Relaxed point defects in TiIrO4 (Cmmm)

Each is one defect in a periodic cell, named by the atoms that it adds and removes. Nearby atoms may have rearranged, and its site needn't be the most stable one. Unless it was free, the lattice is the bulk crystal's, which may come from another functional.

One interstitial Si atom (Ir12O48SiTi12, net moment 1.3 μB), relaxed in r2SCAN with the lattice free:
73
Lattice="-6.49 -6.4891 0 -6.4846 6.4837 0 0 0 -9.2529" pbc="T T T"
O -6.386 -4.508 -9.238
O -6.407 -1.963 -9.228
O -3.326 -1.287 -9.228
O -9.735 1.257 -9.249
O -3.347 1.257 -9.238
O -6.482 1.976 -9.249
Ti -12.813 -0.01 -9.148
Ti -6.485 0.01 -9.149
Ti -9.733 3.223 -9.149
Ti -3.405 3.243 -9.148
O -8.489 -3.251 -7.78
O -1.244 0 -7.779
O -4.506 -3.263 -7.685
Ir -6.478 -3.241 -7.702
O -11.707 -0.012 -7.669
Ir -9.696 -0.014 -7.717
O -7.732 -0.02 -7.747
O -5.227 0.012 -7.685
Ir -3.255 -0.01 -7.702
Ir -6.521 3.247 -7.717
O -4.511 3.245 -7.669
O -8.486 3.253 -7.747
O -6.575 -4.511 -6.169
Ti -9.582 -3.249 -6.194
O -6.493 -1.969 -6.17
O -9.647 -1.278 -6.181
O -3.24 -1.282 -6.17
Ti -0.151 -0.002 -6.194
O -9.667 1.265 -6.203
O -3.158 1.26 -6.169
O -6.551 1.968 -6.203
O -6.57 4.51 -6.181
Ti -3.308 -3.263 -6.067
Ti -6.425 0.013 -6.067
O -11.666 -0.022 -4.737
Ir -9.67 0.02 -4.664
Ir -6.548 3.213 -4.664
O -4.552 3.255 -4.737
O -4.542 -3.281 -4.644
O -8.554 -3.211 -4.566
Ir -6.536 -3.216 -4.645
O -7.701 -0.003 -4.625
O -5.191 0.03 -4.644
Ir -3.197 -0.035 -4.645
O -1.179 -0.04 -4.566
O -8.517 3.236 -4.625
Ti -12.663 -0.216 -3.23
Ti -3.554 3.449 -3.23
O -6.666 -4.59 -3.085
O -6.472 -1.974 -3.088
O -3.261 -1.277 -3.088
O -9.782 -1.236 -3.097
O -9.712 1.264 -3.1
O -3.067 1.339 -3.085
O -6.506 1.969 -3.1
O -6.435 4.468 -3.097
Ti -6.543 -0.01 -2.997
Ti -9.674 3.243 -2.997
Si -1.621 1.619 -2.311
O -8.449 -3.442 -1.589
O -4.427 -3.226 -1.553
O -11.75 -0.006 -1.567
O -5.306 -0.025 -1.553
O -1.284 0.191 -1.589
O -4.467 3.239 -1.567
Ir -6.369 -3.189 -1.502
Ir -3.364 -0.061 -1.502
Ir -9.733 0.017 -1.537
O -7.76 -0.01 -1.538
O -8.457 3.243 -1.538
Ir -6.485 3.216 -1.537
O -9.76 -1.294 -0.022
O -6.457 4.527 -0.022
